Relaxed point defects in SSeBe2 (I-42d)

Each is one defect in a periodic cell, named by the atoms that it adds and removes. Nearby atoms may have rearranged, and its site needn't be the most stable one. Unless it was free, the lattice is the bulk crystal's, which may come from another functional.

P in place of one S atom (Be32PS15Se16, charge +3), loosely relaxed in r2SCAN:
64
Lattice="-10.0327 0 0 0 -10.0327 0 -5.0164 -5.0164 10.0196" pbc="T T T"
Se -7.544 -2.492 0.04
Se -2.444 -2.492 0
P -0.749 -9.615 0.733
Be -3.991 -8.652 1.136
Be -1.278 -6.225 1.082
Be -6.128 -6.245 1.232
Be -8.891 -3.8 1.248
Be -3.821 -3.787 1.244
Be -6.135 -1.247 1.225
Be -8.41 -8.59 1.478
Be -1.131 -1.562 1.459
S -10.235 -7.901 2.043
Se -2.543 -9.944 2.35
S -5.024 -7.498 2.512
Se -7.508 -5.031 2.471
Se -2.473 -5.046 2.5
S -5.003 -2.542 2.465
Se -7.44 -10.086 2.567
S -9.965 -2.616 2.626
Be -3.866 -11.591 3.842
Be -8.75 -11.393 3.817
Be -11.311 -8.736 3.771
Be -6.197 -8.682 3.776
Be -3.743 -6.356 3.752
Be -11.284 -3.747 3.793
Be -6.251 -3.676 3.755
Be -8.43 -6.08 4.067
Se -10.03 -10.021 4.978
Se -4.927 -10.049 4.978
S -12.501 -7.529 4.981
S -7.455 -7.537 5.043
Se -10.006 -5.05 5.034
Se -5.002 -5.016 5
S -12.537 -2.546 5.009
S -7.48 -2.517 5.022
Be -11.396 -11.271 6.231
Be -3.609 -8.799 6.235
Be -6.332 -11.312 6.281
Be -8.693 -8.761 6.254
Be -11.318 -6.32 6.252
Be -6.309 -6.223 6.295
Be -3.702 -3.783 6.275
Be -8.661 -3.735 6.281
Se -10.053 -12.517 7.45
S -12.529 -10.032 7.514
S -7.504 -9.997 7.463
Se -10.011 -7.534 7.536
Se -4.997 -7.532 7.497
S -12.498 -5.022 7.472
S -7.518 -5.001 7.54
Se -5.025 -12.58 7.585
Be -13.481 -6.464 8.463
Be -8.883 -11.069 8.644
Be -11.239 -13.893 8.71
Be -13.799 -11.185 8.745
Be -6.246 -8.881 8.743
Be -6.486 -13.739 8.82
Be -11.298 -8.853 8.765
Be -8.763 -6.166 8.762
Se -7.742 -12.361 9.922
Se -12.478 -12.534 9.96
S -10.048 -9.974 9.998
S -5.009 -10.037 9.996
S -10.036 -5.013 9.983

P in place of one S atom (Be32PS15Se16, charge +2, atomic moments summing to 1.9 μB), loosely relaxed in r2SCAN:
64
Lattice="-10.0327 0 0 0 -10.0327 0 -5.0164 -5.0164 10.0196" pbc="T T T"
Se -2.485 -7.531 0.004
P -9.965 -0.028 0.021
Be -3.861 -8.777 1.237
Be -1.15 -6.251 1.244
Be -8.871 -3.756 1.241
Be -6.165 -1.241 1.234
Be -8.82 -8.684 1.347
Be -6.159 -6.251 1.265
Be -3.855 -3.765 1.264
Be -1.22 -1.299 1.347
Se -7.529 -10.043 2.5
Se -2.521 -10 2.519
S -10.041 -7.487 2.527
S -5.013 -7.518 2.492
Se -7.521 -5.002 2.494
Se -2.506 -5.007 2.494
S -10.023 -2.506 2.513
S -5.012 -2.494 2.495
Be -3.757 -6.356 3.748
Be -8.781 -11.375 3.775
Be -3.761 -11.394 3.76
Be -11.273 -8.677 3.773
Be -6.254 -8.661 3.757
Be -8.756 -6.339 3.763
Be -11.292 -3.677 3.758
Be -6.262 -3.664 3.752
S -12.533 -12.529 5.002
S -7.516 -12.535 5.004
Se -10.028 -10.022 5.015
Se -5.011 -10.015 5.003
S -7.524 -7.522 5
S -2.508 -7.513 5.008
Se -10.028 -5.002 5.004
Se -5.009 -5.007 4.995
Be -6.37 -11.282 6.25
Be -3.639 -8.783 6.247
Be -11.351 -6.28 6.239
Be -6.353 -6.263 6.231
Be -3.655 -3.767 6.233
Be -8.688 -3.746 6.244
Be -11.371 -11.278 6.258
Be -8.679 -8.774 6.258
Se -10.026 -12.533 7.51
Se -4.985 -12.541 7.505
S -12.537 -10.025 7.515
S -7.512 -10.03 7.512
Se -10.027 -7.52 7.514
Se -5.03 -7.528 7.489
S -12.51 -4.999 7.481
S -7.53 -5.025 7.489
Be -6.358 -13.807 8.648
Be -8.775 -11.186 8.749
Be -11.276 -8.866 8.747
Be -13.734 -6.209 8.652
Be -11.268 -13.887 8.757
Be -13.791 -11.176 8.767
Be -6.253 -8.878 8.762
Be -8.784 -6.169 8.758
S -10.029 -15.041 10.011
Se -12.539 -12.535 10.003
S -15.043 -10.024 10.016
S -10.027 -10.023 10.006
Se -12.553 -7.498 10.018
Se -7.508 -7.502 10

P in place of one S atom (Be64PS31Se32, charge -1), relaxed in r2SCAN:
128
Lattice="0 -10.0327 -10.0196 -10.0327 0 -10.0196 10.0327 0 -10.0196" pbc="T T T"
Be -1.256 -8.688 -26.318
S 2.508 -7.524 -25.045
Be -3.674 -8.776 -23.8
Be 1.343 -8.781 -23.802
Be -1.349 -6.268 -23.8
S -2.509 -10.031 -22.542
Se -0.002 -7.524 -22.544
Se 5.016 -7.525 -22.541
S 2.507 -5.018 -22.541
Be -6.286 -8.869 -21.294
Be -1.254 -8.867 -21.294
Be 3.767 -8.872 -21.291
Be -3.766 -6.177 -21.297
Be 1.252 -6.176 -21.29
Be -1.256 -3.838 -21.294
S -5.019 -10.031 -20.037
Se -7.512 -7.514 -20.034
Se -2.51 -7.524 -20.041
Se 2.509 -7.524 -20.036
S 0 -5.014 -20.037
S 5.016 -5.016 -20.035
Se -2.521 -2.52 -20.033
P -0.001 0.001 -20.034
Be -8.896 -8.797 -18.809
Be -3.857 -8.78 -18.789
Be 1.165 -8.777 -18.787
Be 6.196 -8.777 -18.787
Be -6.181 -6.274 -18.8
Be -1.161 -6.268 -18.79
Be 3.856 -6.269 -18.784
Be -3.852 -3.759 -18.799
Be 1.163 -3.745 -18.787
Be -1.137 -1.236 -18.81
Se -7.513 -10.028 -17.524
Se 2.509 -10.031 -17.534
S -10.03 -7.51 -17.516
S -5.015 -7.524 -17.532
S 0.001 -7.525 -17.532
S 5.015 -7.524 -17.532
Se -2.507 -5.017 -17.535
Se 2.511 -5.016 -17.532
Se 7.523 -5.017 -17.532
S -0.005 -2.522 -17.517
S 5.016 -2.509 -17.531
Se -2.519 -0.005 -17.524
Be -6.273 -8.699 -16.285
Be -1.253 -8.69 -16.278
Be 3.763 -8.684 -16.28
Be -8.788 -6.363 -16.283
Be -3.759 -6.363 -16.286
Be 1.259 -6.358 -16.283
Be 6.271 -6.362 -16.284
Be -6.274 -3.67 -16.284
Be -1.245 -3.67 -16.282
Be 3.762 -3.67 -16.283
Be -3.76 -1.333 -16.286
Be 1.257 -1.345 -16.3
Se 5.016 -10.03 -15.029
S -2.508 -7.523 -15.028
S 2.508 -7.523 -15.028
S 7.523 -7.524 -15.027
Se -5.017 -5.017 -15.028
Se 0.003 -5.017 -15.028
Se 5.016 -5.017 -15.03
Se 10.029 -5.017 -15.028
S -2.509 -2.508 -15.025
S 2.509 -2.507 -15.027
Se 0 -0.001 -15.031
Se 5.017 -0.003 -15.029
Be -3.67 -8.79 -13.778
Be 1.346 -8.777 -13.763
Be -6.363 -6.273 -13.774
Be -1.333 -6.273 -13.774
Be 3.671 -6.269 -13.779
Be -8.7 -3.761 -13.775
Be -3.67 -3.76 -13.775
Be 1.349 -3.765 -13.782
Be 6.362 -3.764 -13.78
Be -1.343 -1.252 -13.781
Be 3.674 -1.257 -13.779
Be -6.363 -1.242 -13.777
S -2.523 -10.03 -12.538
Se -0.003 -7.513 -12.533
Se 5.016 -7.522 -12.526
S -2.509 -5.014 -12.522
S 2.509 -5.015 -12.524
S 7.523 -5.017 -12.524
Se -10.029 -2.519 -12.533
Se -5.015 -2.507 -12.521
Se 0.003 -2.508 -12.524
Se 5.018 -2.51 -12.526
S 2.507 -0.001 -12.523
Be -1.231 -8.899 -11.253
Be -3.759 -6.182 -11.259
Be 1.256 -6.195 -11.273
Be -6.273 -3.851 -11.26
Be -1.251 -3.857 -11.272
Be 3.766 -3.855 -11.279
Be -3.767 -1.161 -11.27
Be 1.255 -1.165 -11.273
Be 6.286 -1.164 -11.273
Be -8.802 -1.134 -11.251
Se -2.517 -7.515 -10.023
S -0.001 -5.017 -10.017
S 5.016 -5.016 -10.02
Se -7.516 -2.519 -10.023
Se -2.51 -2.51 -10.017
Se 2.509 -2.51 -10.021
S 0 0.001 -10.018
S 5.018 0 -10.018
Be -1.163 -6.288 -8.768
Be -3.856 -3.765 -8.763
Be 1.161 -3.765 -8.769
Be -6.196 -1.256 -8.768
Be -1.165 -1.256 -8.769
Be 3.857 -1.254 -8.771
Se 2.508 -5.015 -7.515
S -0.002 -2.507 -7.512
S 5.013 -2.508 -7.512
Se -2.508 -0.002 -7.514
Be -1.258 -3.674 -6.262
Be -3.763 -1.349 -6.262
Be 1.254 -1.342 -6.26
S -2.508 -2.509 -5.009
S 2.508 -2.508 -5.009
Se 0 -0.001 -5.007
Be -1.346 -1.256 -3.742
S 2.521 -0.002 -2.518

P in place of one S atom (Be64PS31Se32, charge +1), relaxed in r2SCAN:
128
Lattice="0 -10.0327 -10.0196 -10.0327 0 -10.0196 10.0327 0 -10.0196" pbc="T T T"
Be -1.237 -8.665 -26.263
Se 0.001 -10.03 -25.035
Be -3.664 -8.785 -23.794
Be 1.352 -8.77 -23.79
Be -1.338 -6.266 -23.791
S 2.506 -10.032 -22.541
Se -5.015 -7.526 -22.544
Se 0 -7.525 -22.541
S -2.507 -5.012 -22.536
Be -6.256 -8.895 -21.305
Be -1.251 -8.872 -21.292
Be 3.754 -8.858 -21.302
Be -3.754 -6.188 -21.293
Be 1.264 -6.184 -21.303
Be -1.217 -3.869 -21.313
S 5.009 -10.024 -20.044
Se -2.507 -7.526 -20.039
Se 2.508 -7.523 -20.038
S 0.007 -5.022 -20.043
Be -3.85 -8.783 -18.79
Be 1.163 -8.78 -18.794
Be 6.155 -8.755 -18.814
Be -6.182 -6.278 -18.753
Be -1.155 -6.281 -18.799
Be 3.851 -6.267 -18.795
Be -3.864 -3.778 -18.768
Be 1.182 -3.778 -18.813
Be -8.911 -8.8 -18.668
Be -1.336 -1.43 -18.561
Se 2.511 -10.031 -17.539
Se 7.531 -9.989 -17.536
S -5.016 -7.529 -17.533
S 0 -7.526 -17.537
S 5.015 -7.519 -17.535
S 10.023 -7.496 -17.5
Se -2.5 -5.015 -17.542
Se 2.505 -5.017 -17.533
Se 7.518 -5.015 -17.532
S 0.028 -2.521 -17.516
S 5.011 -2.509 -17.529
Se 2.522 -0.005 -17.51
Be -6.268 -8.686 -16.268
Be -1.255 -8.691 -16.29
Be 3.762 -8.689 -16.294
Be -3.769 -6.362 -16.283
Be 1.256 -6.372 -16.292
Be 6.27 -6.358 -16.281
Be -8.777 -6.347 -16.262
Be -6.269 -3.676 -16.286
Be -1.269 -3.699 -16.253
Be 3.76 -3.672 -16.281
Be -3.772 -1.36 -16.27
Be 1.267 -1.33 -16.246
Se 5.03 -10.03 -15.043
S -7.524 -7.518 -15.027
S -2.513 -7.523 -15.038
S 2.512 -7.525 -15.033
S 7.521 -7.517 -15.017
Se -5.014 -5.014 -15.039
Se 0.007 -5.035 -15.016
Se 5.013 -5.017 -15.024
S -2.506 -2.506 -15.031
S 2.507 -2.514 -15.016
S 7.52 -2.511 -15.03
Se 5.009 -0.004 -15.033
Be -3.699 -8.772 -13.8
Be 1.355 -8.796 -13.799
Be -6.364 -6.266 -13.779
Be -1.384 -6.273 -13.779
Be 3.671 -6.274 -13.776
Be -8.682 -3.769 -13.793
Be -3.679 -3.766 -13.777
Be 1.341 -3.762 -13.765
Be 6.363 -3.762 -13.777
Be -6.343 -1.277 -13.801
Be -1.344 -1.252 -13.767
Be 3.67 -1.248 -13.773
S -2.545 -10.03 -12.564
Se -5.022 -7.516 -12.532
Se 0.013 -7.526 -12.529
S -7.522 -5.012 -12.531
S -2.513 -5.013 -12.524
S 2.507 -5.024 -12.514
Se -5.012 -2.51 -12.529
Se -0.001 -2.508 -12.522
Se 5.015 -2.511 -12.517
S -2.509 -0.002 -12.52
Be -1.37 -8.858 -11.298
Be -3.788 -6.161 -11.277
Be 1.239 -6.172 -11.263
Be -6.27 -3.857 -11.277
Be -1.257 -3.85 -11.272
Be 3.755 -3.848 -11.269
Be -8.752 -1.189 -11.314
Be -3.76 -1.168 -11.272
Be 1.252 -1.159 -11.271
Be 6.248 -1.134 -11.289
P 0.129 -9.829 -10.209
Se 7.563 -2.476 -10.054
Se 2.484 -7.563 -10.039
Se -2.539 -7.491 -10.027
S -5.025 -5.006 -10.019
S -0.005 -5.016 -10.015
S 5.013 -5.022 -10.024
Se -7.517 -2.513 -10.028
Se -2.511 -2.511 -10.019
Se 2.507 -2.508 -10.02
S -5.017 -0.005 -10.018
S -0.002 -0.001 -10.018
Be -1.172 -6.264 -8.767
Be -3.858 -3.759 -8.768
Be 1.16 -3.758 -8.769
Be -6.18 -1.261 -8.773
Be -1.165 -1.256 -8.771
Be 3.845 -1.248 -8.778
Se 2.508 -5.018 -7.519
S -0.002 -2.509 -7.516
S 5.027 -2.502 -7.527
Se -2.51 -0.001 -7.516
Be -1.257 -3.67 -6.266
Be -3.763 -1.345 -6.266
Be 1.256 -1.347 -6.274
Se -0.004 -5.012 -5.009
S 2.514 -2.511 -5.024
Se 0.001 -0.003 -5.016
Be -1.347 -1.255 -3.771
Se 0.006 -2.518 -2.532
S 2.543 -0.005 -2.545

P in place of one S atom (Be64PS31Se32, atomic moments summing to 0.6 μB), relaxed in r2SCAN:
128
Lattice="0 -10.0327 -10.0196 -10.0327 0 -10.0196 10.0327 0 -10.0196" pbc="T T T"
S -0.016 -7.518 -27.529
Be -1.261 -8.681 -26.276
S -2.514 -7.518 -25.033
Be -3.675 -8.781 -23.793
Be 1.348 -8.778 -23.796
Be -1.344 -6.266 -23.79
S 2.509 -10.032 -22.541
Se -5.019 -7.524 -22.537
Se 0.003 -7.524 -22.543
S -2.507 -5.011 -22.535
Be -6.277 -8.888 -21.302
Be -1.252 -8.87 -21.294
Be 3.766 -8.866 -21.296
Be -3.76 -6.182 -21.293
Be 1.258 -6.177 -21.295
Be -1.234 -3.844 -21.301
S 5.02 -10.027 -20.04
Se -2.507 -7.525 -20.04
Se 2.51 -7.523 -20.04
S 0.006 -5.012 -20.039
Be -3.854 -8.783 -18.795
Be 1.165 -8.777 -18.791
Be 6.183 -8.764 -18.797
Be -6.192 -6.283 -18.785
Be -1.158 -6.269 -18.795
Be 3.856 -6.269 -18.79
Be -3.839 -3.751 -18.784
Be 1.176 -3.756 -18.795
Be -8.896 -8.81 -18.685
Be -1.137 -1.225 -18.686
Se 2.512 -10.032 -17.54
Se 7.517 -10.014 -17.514
S -5.023 -7.529 -17.541
S 0.001 -7.523 -17.537
S 5.016 -7.521 -17.532
Se -2.503 -5.01 -17.541
Se 2.513 -5.015 -17.534
Se 7.523 -5.019 -17.534
S 0.017 -2.514 -17.51
S 5.016 -2.511 -17.532
Se 2.518 -0.019 -17.514
Be -6.267 -8.691 -16.277
Be -1.254 -8.689 -16.289
Be 3.763 -8.686 -16.286
Be -8.78 -6.358 -16.275
Be -3.763 -6.36 -16.294
Be 1.258 -6.36 -16.288
Be 6.27 -6.36 -16.281
Be -6.268 -3.674 -16.292
Be -1.251 -3.675 -16.274
Be 3.764 -3.673 -16.279
Be 1.264 -1.352 -16.257
Be -3.764 -1.342 -16.278
Se 5.02 -10.031 -15.034
S -7.523 -7.524 -15.03
S -2.512 -7.521 -15.042
S 2.51 -7.521 -15.033
Se -5.016 -5.017 -15.041
Se 0.003 -5.015 -15.031
Se 5.017 -5.018 -15.024
Se 10.03 -5.019 -15.031
S -2.508 -2.508 -15.03
S 2.515 -2.514 -15.013
Se 0 -0.001 -15.019
Se 5.013 -0.003 -15.033
Be -3.679 -8.777 -13.795
Be 1.346 -8.781 -13.785
Be -6.359 -6.269 -13.78
Be -1.349 -6.266 -13.79
Be 3.67 -6.272 -13.776
Be -8.682 -3.768 -13.792
Be -3.672 -3.764 -13.782
Be 1.344 -3.768 -13.772
Be 6.364 -3.762 -13.778
Be -6.353 -1.257 -13.794
Be -1.346 -1.256 -13.774
Be 3.676 -1.252 -13.772
S -2.529 -10.028 -12.558
Se -0.006 -7.51 -12.551
Se -5.017 -7.523 -12.531
S -7.522 -5.018 -12.53
S -2.511 -5.015 -12.53
S 2.507 -5.022 -12.515
Se -5.013 -2.51 -12.531
Se 0 -2.509 -12.523
Se 5.021 -2.509 -12.518
S -2.509 -0.001 -12.521
Be -1.279 -8.86 -11.306
Be -3.767 -6.174 -11.273
Be 1.236 -6.19 -11.279
Be -6.264 -3.859 -11.274
Be -1.256 -3.856 -11.277
Be 3.762 -3.852 -11.274
Be -8.753 -1.174 -11.306
Be -3.764 -1.168 -11.275
Be 1.254 -1.163 -11.273
Be 6.278 -1.145 -11.282
P 0.002 -10.031 -10.122
Se 2.465 -7.57 -10.026
Se -2.523 -7.511 -10.033
S -5.016 -5.016 -10.02
S -0.005 -5.021 -10.019
S 5.017 -5.016 -10.019
Se -7.51 -2.523 -10.033
Se -2.51 -2.512 -10.021
Se 2.508 -2.51 -10.02
Se 7.569 -2.464 -10.026
S -5.02 -0.005 -10.02
S 0 0 -10.019
Be -1.174 -6.279 -8.777
Be -3.855 -3.765 -8.769
Be 1.159 -3.765 -8.774
Be -6.182 -1.269 -8.778
Be -1.164 -1.257 -8.773
Be 3.856 -1.251 -8.776
Se 2.506 -5.023 -7.522
S -0.001 -2.51 -7.518
S 5.023 -2.504 -7.522
Se -2.51 -0.001 -7.52
Be -1.256 -3.674 -6.268
Be -3.761 -1.347 -6.267
Be 1.256 -1.345 -6.271
S -2.509 -2.511 -5.013
S 2.513 -2.511 -5.023
Se 0 -0.001 -5.017
Be -1.345 -1.253 -3.764
Se 0.008 -2.524 -2.532
S 2.529 -0.005 -2.538
